Relaxed surfaces of Mg2ReC2 (Pnma)

Miller indices refer to the conventional cell with roughly a = 6.5 Å, b = 4.5 Å, c = 9.1 Å. A slab's termination, or an adsorbate's site, needn't be the most stable one. Unless it was free, the lattice is the bulk crystal's, which may come from another functional.

A (010) slab (24 C, 24 Mg and 12 Re atoms), relaxed in r2SCAN:
60
Lattice="6.5056 0 0 0 9.1855 0 0 0 26.18" pbc="T T F"
C 1.149 5.129 7.007
C 4.402 8.649 7.007
Re 4.959 1.233 7.239
C 0.284 2.071 7.195
C 3.537 2.522 7.195
Re 1.706 3.36 7.239
Mg 2.203 0.538 7.386
Mg 5.455 4.055 7.386
Mg 2.939 6.61 7.36
Mg 6.192 7.168 7.36
Re 4.771 5.859 9.531
Re 1.519 7.919 9.531
C 2.014 0.506 9.614
Mg 0.212 2.008 9.585
Mg 3.465 2.585 9.585
C 5.267 4.087 9.614
Mg 1.119 4.98 9.579
C 2.967 6.657 9.584
C 6.22 7.121 9.584
Mg 4.372 8.798 9.579
Mg 2.149 0.429 11.926
C 0.256 2.061 11.944
C 3.509 2.531 11.944
Mg 5.402 4.164 11.926
C 1.22 5.084 11.908
Mg 3.017 6.602 11.895
Mg 6.27 7.176 11.895
C 4.473 8.695 11.908
Re 4.961 1.278 11.974
Re 1.709 3.314 11.974
Re 4.797 5.871 14.206
C 2.997 6.654 14.236
C 6.25 7.124 14.236
Re 1.544 7.907 14.206
C 2.033 0.491 14.272
Mg 0.235 2.01 14.285
Mg 3.488 2.583 14.285
C 5.286 4.102 14.272
Mg 1.104 5.021 14.254
Mg 4.357 8.757 14.254
Mg 2.133 0.388 16.601
Re 4.987 1.266 16.649
C 0.286 2.064 16.596
C 3.538 2.529 16.596
Re 1.734 3.326 16.649
Mg 5.386 4.205 16.601
C 1.238 5.098 16.566
Mg 3.041 6.601 16.595
Mg 6.294 7.177 16.595
C 4.491 8.68 16.566
Mg 0.314 2.018 18.82
Mg 3.566 2.575 18.82
Mg 1.05 5.131 18.794
Mg 4.303 8.647 18.794
Re 4.8 5.826 18.941
Re 1.547 7.952 18.941
C 2.968 6.664 18.985
C 6.221 7.115 18.985
C 2.104 0.536 19.173
C 5.357 4.056 19.173

A (011) slab (24 C, 24 Mg and 12 Re atoms), relaxed in r2SCAN:
60
Lattice="6.5056 0 0 0 10.3017 0 0 0 26.7389" pbc="T T F"
Mg 3.792 4.116 7.644
Mg 5.967 9.267 7.644
C 4.418 0.386 7.743
C 5.341 5.537 7.743
Mg 2.315 0.846 8.468
Mg 0.938 5.996 8.468
Re 5.058 1.717 8.797
Re 4.7 6.868 8.797
C 0.449 2.239 8.933
C 2.804 7.39 8.933
C 3.614 2.852 9.398
C 6.145 8.002 9.398
Re 1.76 3.471 9.557
Re 1.493 8.622 9.557
Mg 5.441 4.342 10.14
Mg 4.318 9.493 10.14
C 1.166 4.977 10.449
C 2.086 10.128 10.449
Mg 0.306 1.19 11.124
Mg 2.947 6.341 11.124
Mg 3.549 1.821 11.448
Mg 6.21 6.972 11.448
C 5.315 3.149 12.114
C 4.443 8.3 12.114
Mg 1.086 3.932 12.507
Mg 2.167 9.083 12.507
Re 4.784 4.7 12.948
Re 4.974 9.851 12.948
C 0.29 0.221 13.247
C 2.963 5.372 13.247
C 3.542 0.706 13.491
C 6.216 5.857 13.491
Re 1.721 1.379 13.79
Re 1.531 6.529 13.79
Mg 5.42 2.147 14.231
Mg 4.339 7.298 14.231
C 1.191 2.929 14.624
C 2.062 8.08 14.624
Mg 2.957 4.258 15.291
Mg 0.296 9.408 15.291
Mg 6.2 4.889 15.615
Mg 3.559 10.04 15.615
C 5.339 1.102 16.29
C 4.419 6.253 16.29
Mg 1.065 1.737 16.599
Mg 2.188 6.888 16.599
Re 4.746 2.607 17.182
Re 5.012 7.758 17.182
C 2.892 3.227 17.341
C 0.361 8.378 17.341
C 6.056 3.84 17.806
C 3.702 8.991 17.806
Re 1.447 4.361 17.942
Re 1.806 9.512 17.942
Mg 5.568 0.082 18.271
Mg 4.191 5.233 18.271
C 1.165 0.542 18.995
C 2.088 5.693 18.995
Mg 2.714 1.962 19.095
Mg 0.539 7.113 19.095
